Relaxed surfaces of BiGeTe3 (R-3)

Miller indices refer to the conventional cell with roughly a = 7.4 Å, c = 21.5 Å. A slab's termination, or an adsorbate's site, needn't be the most stable one. Unless it was free, the lattice is the bulk crystal's, which may come from another functional.

A (0001) slab (4 Bi, 4 Ge and 12 Te atoms), relaxed in r2SCAN+rVV10:
20
Lattice="7.3617 0 0 -3.6808 6.3754 0 0 0 25.7064" pbc="T T F"
Te -1.227 2.129 7.222
Te 2.45 4.248 7.222
Te -1.224 6.373 7.222
Ge 0 0 8.037
Bi 3.681 2.125 9.22
Bi 0 4.25 9.222
Ge 0 0 10.446
Te 4.896 0.002 11.242
Te 1.235 2.135 11.242
Te 4.912 4.239 11.242
Te 2.45 0.011 14.465
Te 6.127 2.116 14.465
Te 2.466 4.248 14.465
Ge 0 4.25 15.261
Bi 0 0 16.484
Bi 3.681 2.125 16.486
Ge 0 4.25 17.669
Te 4.912 0.002 18.485
Te 1.227 2.121 18.485
Te 4.904 4.253 18.485
